Relaxed surfaces of SnCuNi2 (Fm-3m)

Miller indices refer to the conventional cell with roughly a = 5.9 Å. A slab's termination, or an adsorbate's site, needn't be the most stable one. Unless it was free, the lattice is the bulk crystal's, which may come from another functional.

A (110) slab (4 Cu, 8 Ni and 4 Sn atoms), relaxed in RPBE:
16
Lattice="4.2771 0 0 0 6.0488 0 0 0 20.6957" pbc="T T F"
Sn 0 0 6.773
Cu 0 3.024 7.187
Ni 2.139 1.372 7.359
Ni 2.139 4.677 7.359
Ni 0 1.389 9.126
Ni 0 4.66 9.126
Sn 2.139 3.024 9.323
Cu 2.139 0 9.491
Cu 0 3.024 11.205
Sn 0 0 11.373
Ni 2.139 1.636 11.57
Ni 2.139 4.413 11.57
Ni 0 1.652 13.337
Ni 0 4.397 13.337
Cu 2.139 0 13.509
Sn 2.139 3.024 13.922

A (110) slab with H added as an adsorbate (8 Cu, 1 H, 16 Ni and 8 Sn atoms), relaxed in RPBE with the first 16 atoms held:
33
Lattice="4.2771 6.0488 0 -4.2771 6.0488 0 0 0 20.6957" pbc="T T F"
Sn 0 0 5.523
Sn 0 6.049 5.523
Cu 0 3.024 5.937
Cu 0 9.073 5.937
Ni -2.139 4.677 6.109
Ni 2.139 4.677 6.109
Ni -2.139 7.421 6.109
Ni 2.139 7.421 6.109
Ni 0 1.389 7.876
Ni 0 4.66 7.876
Ni 0 7.437 7.876
Ni 0 10.709 7.876
Sn -2.139 3.024 8.073
Sn 2.139 3.024 8.073
Cu -2.139 6.049 8.241
Cu 2.139 6.049 8.241
Cu -0.019 3.098 10.004
Cu -0.019 9 10.004
Sn -0.012 6.049 10.081
Sn 4.264 6.049 10.158
Ni -2.191 4.425 10.299
Ni 2.147 4.424 10.301
Ni -2.191 7.673 10.299
Ni 2.147 7.674 10.301
Ni -0.015 1.716 12.08
Ni -0.015 10.382 12.08
Ni -0.032 4.598 12.206
Ni -0.032 7.5 12.206
Cu -2.201 6.049 12.312
Cu 2.197 6.049 12.27
Sn 2.112 3.04 12.632
Sn 2.112 9.058 12.632
H -0.409 6.049 13.021

A (110) slab with H added as an adsorbate (8 Cu, 1 H, 16 Ni and 8 Sn atoms), relaxed in RPBE with the first 16 atoms held:
33
Lattice="4.2771 6.0488 0 -4.2771 6.0488 0 0 0 20.6957" pbc="T T F"
Sn 0 0 5.523
Sn 0 6.049 5.523
Cu 0 3.024 5.937
Cu 0 9.073 5.937
Ni -2.139 4.677 6.109
Ni 2.139 4.677 6.109
Ni -2.139 7.421 6.109
Ni 2.139 7.421 6.109
Ni 0 1.389 7.876
Ni 0 4.66 7.876
Ni 0 7.437 7.876
Ni 0 10.709 7.876
Sn -2.139 3.024 8.073
Sn 2.139 3.024 8.073
Cu -2.139 6.049 8.241
Cu 2.139 6.049 8.241
Cu 0 3.097 10.004
Cu 0 9 10.004
Sn 0 6.049 10.081
Sn 0 0 10.156
Ni -2.17 4.424 10.301
Ni 2.17 4.424 10.301
Ni -2.17 7.673 10.301
Ni 2.17 7.673 10.301
Ni 0 1.712 12.08
Ni 0 10.386 12.08
Ni 0 4.588 12.201
Ni 0 7.51 12.201
Cu -2.186 6.049 12.29
Cu 2.186 6.049 12.29
Sn -2.139 3.024 12.633
Sn 2.139 3.024 12.633
H 0 6.049 13.042
